Relaxed structures from a DFT study of these cases:
- a 2-atom Pd cluster on bare TiN(111), ending in Ti
- a single Pd adatom on bare TiN(111), ending in Ti
- a 3-atom Pd cluster on bare TiN(111), ending in Ti
- a 4-atom Pd cluster on bare TiN(111), ending in Ti
- a 5-atom Pd cluster on bare TiN(111), ending in Ti
- a 6-atom Pd cluster on bare TiN(111), ending in Ti

They can include metastable forms and reference structures, such as a clean host or a free molecule. Learned potentials proposed many of the starting structures, and made any amorphous part.

A slab (N36O12Pd6Ti48), relaxed in PBEsol with the first 48 atoms held:
102
Lattice="10.3475 0 0 -5.1737 8.9612 0 0 0 26.7" pbc="T T F"
O 1.725 0 2
O 6.898 0 2
O -0.862 1.494 2
O 4.311 1.494 2
O 1.725 2.987 2
O 6.898 2.987 2
O -0.862 4.481 2
O 4.311 4.481 2
O -3.449 5.974 2
O 1.725 5.974 2
O -0.862 7.468 2
O 4.311 7.468 2
Ti 3.449 0 2.95
Ti 8.623 0 2.95
Ti 0.862 1.494 2.95
Ti 6.036 1.494 2.95
Ti -1.725 2.987 2.95
Ti 3.449 2.987 2.95
Ti 0.862 4.481 2.95
Ti 6.036 4.481 2.95
Ti -1.725 5.974 2.95
Ti 3.449 5.974 2.95
Ti -4.312 7.468 2.95
Ti 0.862 7.468 2.95
N 0 0 4.17
N 5.174 0 4.17
N 2.587 1.494 4.17
N 7.761 1.494 4.17
N 0 2.987 4.17
N 5.174 2.987 4.17
N -2.587 4.481 4.17
N 2.587 4.481 4.17
N 0 5.974 4.17
N 5.174 5.974 4.17
N -2.587 7.468 4.17
N 2.587 7.468 4.17
Ti 1.725 0 5.389
Ti 6.898 0 5.389
Ti -0.862 1.494 5.389
Ti 4.311 1.494 5.389
Ti 1.725 2.987 5.389
Ti 6.898 2.987 5.389
Ti -0.862 4.481 5.389
Ti 4.311 4.481 5.389
Ti -3.449 5.974 5.389
Ti 1.725 5.974 5.389
Ti -0.862 7.468 5.389
Ti 4.311 7.468 5.389
N 3.453 0.003 6.602
N 8.616 0.001 6.616
N 0.861 1.486 6.615
N 6.04 1.505 6.613
N -1.722 2.988 6.615
N 3.452 2.986 6.615
N 0.867 4.469 6.613
N 6.034 4.488 6.614
N -1.72 5.972 6.602
N 3.442 5.973 6.617
N 0.867 7.468 6.606
N 6.027 7.468 6.611
Ti 5.186 0.007 7.829
Ti 2.591 1.492 7.837
Ti 7.768 1.507 7.847
Ti -0.003 2.967 7.843
Ti 5.171 3.007 7.843
Ti -2.582 4.483 7.836
Ti 2.594 4.466 7.848
Ti 0.013 5.967 7.83
Ti 5.154 5.979 7.844
Ti -2.591 7.467 7.809
Ti 2.584 7.468 7.841
Ti 5.154 8.956 7.844
N 4.326 1.505 9.042
N -0.848 4.469 9.042
N 6.882 5.979 9.038
N -0.843 7.468 9.01
N -3.466 8.956 9.038
N 6.906 0.017 9.057
N 9.475 1.484 9.083
N 1.731 2.977 9.068
N 6.904 2.998 9.066
N 4.301 4.489 9.084
N 1.732 5.957 9.058
N 4.292 7.468 9.08
Ti 8.606 0.004 10.148
Ti -1.708 5.988 10.146
Ti 3.433 5.97 10.148
Ti -1.708 8.947 10.146
Ti 0.895 1.482 10.169
Ti 6.025 1.478 10.181
Ti 3.441 2.94 10.185
Ti -1.734 3.033 10.183
Ti 0.849 4.496 10.181
Ti 6.069 4.491 10.168
Ti -4.279 7.467 10.166
Ti 0.83 7.468 10.18
Pd 2.592 1.352 12.085
Pd -2.578 4.607 12.082
Pd -0.091 6.099 12.118
Pd -2.553 7.463 12.1
Pd -0.083 8.846 12.113
Pd -1.008 7.494 14.183

A slab (N36O12Pd6Ti48, net moment 2.9 μB), relaxed in r2SCAN+rVV10 with the first 48 atoms held:
102
Lattice="10.3475 0 0 -5.1737 8.9612 0 0 0 26.7" pbc="T T F"
O 1.725 0 2
O 6.898 0 2
O -0.862 1.494 2
O 4.311 1.494 2
O 1.725 2.987 2
O 6.898 2.987 2
O -0.862 4.481 2
O 4.311 4.481 2
O -3.449 5.974 2
O 1.725 5.974 2
O -0.862 7.468 2
O 4.311 7.468 2
Ti 3.449 0 2.95
Ti 8.623 0 2.95
Ti 0.862 1.494 2.95
Ti 6.036 1.494 2.95
Ti -1.725 2.987 2.95
Ti 3.449 2.987 2.95
Ti 0.862 4.481 2.95
Ti 6.036 4.481 2.95
Ti -1.725 5.974 2.95
Ti 3.449 5.974 2.95
Ti -4.312 7.468 2.95
Ti 0.862 7.468 2.95
N 0 0 4.17
N 5.174 0 4.17
N 2.587 1.494 4.17
N 7.761 1.494 4.17
N 0 2.987 4.17
N 5.174 2.987 4.17
N -2.587 4.481 4.17
N 2.587 4.481 4.17
N 0 5.974 4.17
N 5.174 5.974 4.17
N -2.587 7.468 4.17
N 2.587 7.468 4.17
Ti 1.725 0 5.389
Ti 6.898 0 5.389
Ti -0.862 1.494 5.389
Ti 4.311 1.494 5.389
Ti 1.725 2.987 5.389
Ti 6.898 2.987 5.389
Ti -0.862 4.481 5.389
Ti 4.311 4.481 5.389
Ti -3.449 5.974 5.389
Ti 1.725 5.974 5.389
Ti -0.862 7.468 5.389
Ti 4.311 7.468 5.389
N 8.625 0.004 6.627
N 0.866 1.49 6.623
N 6.036 1.494 6.629
N 3.451 2.983 6.623
N 8.618 2.988 6.622
N 0.862 4.481 6.621
N 6.031 4.481 6.627
N -1.729 5.974 6.622
N 3.451 5.979 6.623
N -4.311 7.468 6.629
N 0.866 7.472 6.623
N -1.722 8.957 6.627
Ti -0.005 2.979 7.846
Ti 2.595 4.481 7.847
Ti -0.004 5.983 7.846
Ti 0.001 0.001 7.866
Ti 2.592 1.486 7.864
Ti 7.761 1.495 7.865
Ti 5.171 2.987 7.865
Ti 7.752 4.481 7.863
Ti 5.171 5.975 7.865
Ti -2.586 7.466 7.865
Ti 2.592 7.476 7.865
Ti 0.002 8.96 7.866
N 6.906 0.014 9.087
N 4.32 1.481 9.087
N 9.482 1.488 9.076
N 1.732 2.975 9.061
N 6.883 2.987 9.085
N -0.877 4.481 9.06
N 4.318 4.481 9.076
N 1.732 5.986 9.06
N 6.883 5.975 9.085
N -0.865 7.473 9.076
N 4.32 7.481 9.088
N -3.441 8.948 9.086
Ti 3.449 0.001 10.229
Ti 0.865 1.5 10.215
Ti 6.036 1.494 10.229
Ti -1.722 2.992 10.214
Ti 3.442 2.989 10.217
Ti 0.859 4.481 10.197
Ti 6.039 4.481 10.227
Ti -1.721 5.969 10.215
Ti 3.443 5.974 10.216
Ti -4.31 7.468 10.229
Ti 0.865 7.462 10.215
Ti 3.448 8.959 10.231
Pd 2.496 1.649 12.126
Pd -2.401 4.479 12.126
Pd 2.495 7.31 12.125
Pd 0.03 3.04 12.179
Pd 2.518 4.482 12.18
Pd 0.03 5.92 12.181

A slab (N36O12Pd6Ti48), relaxed in RPBE with the first 48 atoms held:
102
Lattice="10.3475 0 0 -5.1737 8.9612 0 0 0 26.7" pbc="T T F"
O 1.725 0 2
O 6.898 0 2
O -0.862 1.494 2
O 4.311 1.494 2
O 1.725 2.987 2
O 6.898 2.987 2
O -0.862 4.481 2
O 4.311 4.481 2
O -3.449 5.974 2
O 1.725 5.974 2
O -0.862 7.468 2
O 4.311 7.468 2
Ti 3.449 0 2.95
Ti 8.623 0 2.95
Ti 0.862 1.494 2.95
Ti 6.036 1.494 2.95
Ti -1.725 2.987 2.95
Ti 3.449 2.987 2.95
Ti 0.862 4.481 2.95
Ti 6.036 4.481 2.95
Ti -1.725 5.974 2.95
Ti 3.449 5.974 2.95
Ti -4.312 7.468 2.95
Ti 0.862 7.468 2.95
N 0 0 4.17
N 5.174 0 4.17
N 2.587 1.494 4.17
N 7.761 1.494 4.17
N 0 2.987 4.17
N 5.174 2.987 4.17
N -2.587 4.481 4.17
N 2.587 4.481 4.17
N 0 5.974 4.17
N 5.174 5.974 4.17
N -2.587 7.468 4.17
N 2.587 7.468 4.17
Ti 1.725 0 5.389
Ti 6.898 0 5.389
Ti -0.862 1.494 5.389
Ti 4.311 1.494 5.389
Ti 1.725 2.987 5.389
Ti 6.898 2.987 5.389
Ti -0.862 4.481 5.389
Ti 4.311 4.481 5.389
Ti -3.449 5.974 5.389
Ti 1.725 5.974 5.389
Ti -0.862 7.468 5.389
Ti 4.311 7.468 5.389
N 8.625 0.005 6.661
N 0.866 1.492 6.658
N 6.036 1.494 6.662
N 3.449 2.983 6.658
N 8.619 2.99 6.658
N 0.862 4.481 6.657
N 6.031 4.481 6.661
N -1.728 5.972 6.659
N 3.449 5.979 6.659
N -4.311 7.468 6.662
N 0.866 7.47 6.659
N -1.722 8.956 6.662
Ti 0.004 0.003 7.918
Ti 2.593 1.483 7.92
Ti 7.761 1.498 7.918
Ti -0.003 2.983 7.906
Ti 5.17 2.985 7.918
Ti 2.592 4.481 7.907
Ti 7.748 4.481 7.922
Ti -0.003 5.979 7.908
Ti 5.17 5.976 7.918
Ti -2.586 7.463 7.918
Ti 2.593 7.479 7.921
Ti 0.004 8.958 7.918
N 1.73 2.978 9.14
N -0.873 4.481 9.142
N 1.73 5.984 9.142
N 6.904 0.016 9.166
N 4.323 1.48 9.165
N 9.484 1.491 9.155
N 6.88 2.985 9.165
N 4.314 4.481 9.155
N 6.881 5.977 9.166
N -0.863 7.47 9.156
N 4.323 7.482 9.165
N -3.443 8.945 9.164
Ti 3.448 0.003 10.313
Ti 0.871 1.503 10.311
Ti 6.036 1.494 10.315
Ti -1.72 2.999 10.312
Ti 3.437 2.985 10.311
Ti 0.863 4.48 10.318
Ti 6.037 4.481 10.316
Ti -1.72 5.962 10.314
Ti 3.437 5.977 10.312
Ti -4.311 7.468 10.315
Ti 0.871 7.458 10.314
Ti 3.448 8.96 10.315
Pd 2.528 1.592 12.292
Pd -2.472 4.476 12.294
Pd 2.532 7.367 12.294
Pd 0.009 2.999 12.354
Pd 2.572 4.478 12.354
Pd 0.013 5.947 12.357

A slab (N36O12Pd6Ti48, net moment 3.7 μB), relaxed in r2SCAN+rVV10 with the first 48 atoms held:
102
Lattice="10.3475 0 0 -5.1737 8.9612 0 0 0 26.7" pbc="T T F"
O 1.725 0 2
O 6.898 0 2
O -0.862 1.494 2
O 4.311 1.494 2
O 1.725 2.987 2
O 6.898 2.987 2
O -0.862 4.481 2
O 4.311 4.481 2
O -3.449 5.974 2
O 1.725 5.974 2
O -0.862 7.468 2
O 4.311 7.468 2
Ti 3.449 0 2.95
Ti 8.623 0 2.95
Ti 0.862 1.494 2.95
Ti 6.036 1.494 2.95
Ti -1.725 2.987 2.95
Ti 3.449 2.987 2.95
Ti 0.862 4.481 2.95
Ti 6.036 4.481 2.95
Ti -1.725 5.974 2.95
Ti 3.449 5.974 2.95
Ti -4.312 7.468 2.95
Ti 0.862 7.468 2.95
N 0 0 4.17
N 5.174 0 4.17
N 2.587 1.494 4.17
N 7.761 1.494 4.17
N 0 2.987 4.17
N 5.174 2.987 4.17
N -2.587 4.481 4.17
N 2.587 4.481 4.17
N 0 5.974 4.17
N 5.174 5.974 4.17
N -2.587 7.468 4.17
N 2.587 7.468 4.17
Ti 1.725 0 5.389
Ti 6.898 0 5.389
Ti -0.862 1.494 5.389
Ti 4.311 1.494 5.389
Ti 1.725 2.987 5.389
Ti 6.898 2.987 5.389
Ti -0.862 4.481 5.389
Ti 4.311 4.481 5.389
Ti -3.449 5.974 5.389
Ti 1.725 5.974 5.389
Ti -0.862 7.468 5.389
Ti 4.311 7.468 5.389
N 3.446 -0.001 6.622
N 0.859 1.489 6.627
N 6.039 1.498 6.616
N -1.72 2.994 6.625
N 3.448 2.986 6.623
N 0.863 4.479 6.626
N 6.04 4.488 6.625
N -1.722 5.979 6.625
N 3.447 5.969 6.627
N 0.863 7.464 6.622
N 6.034 7.467 6.625
N 3.448 8.96 6.623
Ti 5.178 0.008 7.838
Ti 2.582 1.492 7.86
Ti 7.77 1.501 7.854
Ti 0.006 2.984 7.864
Ti 5.176 2.999 7.854
Ti -2.58 4.492 7.863
Ti 2.584 4.473 7.855
Ti 0.005 5.967 7.865
Ti 5.168 5.978 7.864
Ti -2.596 7.468 7.865
Ti 2.587 7.463 7.86
Ti 5.168 8.955 7.855
N -0.86 1.496 9.087
N 4.302 1.504 9.057
N 1.715 2.972 9.08
N 6.91 3.008 9.072
N -0.848 4.48 9.084
N 4.312 4.484 9.087
N -3.457 5.986 9.084
N 1.729 5.964 9.079
N -0.861 7.471 9.07
N 4.303 7.452 9.08
N -3.46 8.96 9.079
N 1.738 8.958 9.057
Ti 8.607 0.002 10.206
Ti 0.864 1.484 10.221
Ti 6.04 1.5 10.165
Ti 3.458 2.974 10.206
Ti 8.619 2.985 10.23
Ti 0.857 4.49 10.212
Ti 6.036 4.476 10.23
Ti 3.439 5.971 10.221
Ti -4.301 7.467 10.212
Ti 0.854 7.475 10.244
Ti -1.715 8.958 10.244
Ti -1.713 5.994 10.26
Pd 7.681 1.385 12.106
Pd 5.12 2.864 12.106
Pd -0.014 6.122 12.147
Pd -2.451 7.529 12.147
Pd -0.008 8.948 12.213
Pd -0.851 7.487 14.237

A slab (N36O12Pd6Ti48), relaxed in RPBE with the first 48 atoms held:
102
Lattice="10.3475 0 0 -5.1737 8.9612 0 0 0 26.7" pbc="T T F"
O 1.725 0 2
O 6.898 0 2
O -0.862 1.494 2
O 4.311 1.494 2
O 1.725 2.987 2
O 6.898 2.987 2
O -0.862 4.481 2
O 4.311 4.481 2
O -3.449 5.974 2
O 1.725 5.974 2
O -0.862 7.468 2
O 4.311 7.468 2
Ti 3.449 0 2.95
Ti 8.623 0 2.95
Ti 0.862 1.494 2.95
Ti 6.036 1.494 2.95
Ti -1.725 2.987 2.95
Ti 3.449 2.987 2.95
Ti 0.862 4.481 2.95
Ti 6.036 4.481 2.95
Ti -1.725 5.974 2.95
Ti 3.449 5.974 2.95
Ti -4.312 7.468 2.95
Ti 0.862 7.468 2.95
N 0 0 4.17
N 5.174 0 4.17
N 2.587 1.494 4.17
N 7.761 1.494 4.17
N 0 2.987 4.17
N 5.174 2.987 4.17
N -2.587 4.481 4.17
N 2.587 4.481 4.17
N 0 5.974 4.17
N 5.174 5.974 4.17
N -2.587 7.468 4.17
N 2.587 7.468 4.17
Ti 1.725 0 5.389
Ti 6.898 0 5.389
Ti -0.862 1.494 5.389
Ti 4.311 1.494 5.389
Ti 1.725 2.987 5.389
Ti 6.898 2.987 5.389
Ti -0.862 4.481 5.389
Ti 4.311 4.481 5.389
Ti -3.449 5.974 5.389
Ti 1.725 5.974 5.389
Ti -0.862 7.468 5.389
Ti 4.311 7.468 5.389
N 3.446 0.001 6.657
N 0.859 1.487 6.661
N 6.038 1.497 6.654
N -1.721 2.993 6.658
N 3.449 2.985 6.658
N 0.862 4.48 6.661
N 6.039 4.487 6.658
N -1.722 5.979 6.66
N 3.445 5.968 6.661
N -4.312 7.467 6.661
N 0.864 7.466 6.657
N 3.447 8.96 6.658
Ti 5.179 0.009 7.9
Ti 2.584 1.494 7.918
Ti 7.767 1.503 7.911
Ti 0.008 2.986 7.915
Ti 5.179 2.998 7.911
Ti -2.581 4.491 7.914
Ti 2.582 4.466 7.913
Ti 0.007 5.969 7.924
Ti 5.168 5.98 7.915
Ti -2.595 7.471 7.924
Ti 2.588 7.465 7.917
Ti 5.164 8.949 7.913
N 6.91 -0.001 9.143
N 4.305 1.504 9.143
N -0.861 7.47 9.149
N -0.859 1.495 9.163
N 1.714 2.968 9.163
N 6.91 3.007 9.15
N -0.849 4.481 9.159
N 4.311 4.484 9.163
N -3.456 5.986 9.159
N 1.729 5.964 9.159
N 4.3 7.449 9.163
N -3.46 8.96 9.159
Ti 8.609 0.004 10.3
Ti 0.863 1.479 10.305
Ti 6.043 1.505 10.28
Ti 3.459 2.978 10.301
Ti 8.62 2.984 10.319
Ti 0.855 4.485 10.301
Ti 6.035 4.477 10.319
Ti 3.436 5.967 10.305
Ti -4.304 7.464 10.301
Ti 0.846 7.477 10.345
Ti -1.708 8.952 10.345
Ti -1.711 5.997 10.351
Pd 7.76 1.41 12.274
Pd 5.103 2.945 12.274
Pd -0.004 6.089 12.312
Pd -2.486 7.522 12.312
Pd -0.007 8.95 12.386
Pd -0.863 7.466 14.478
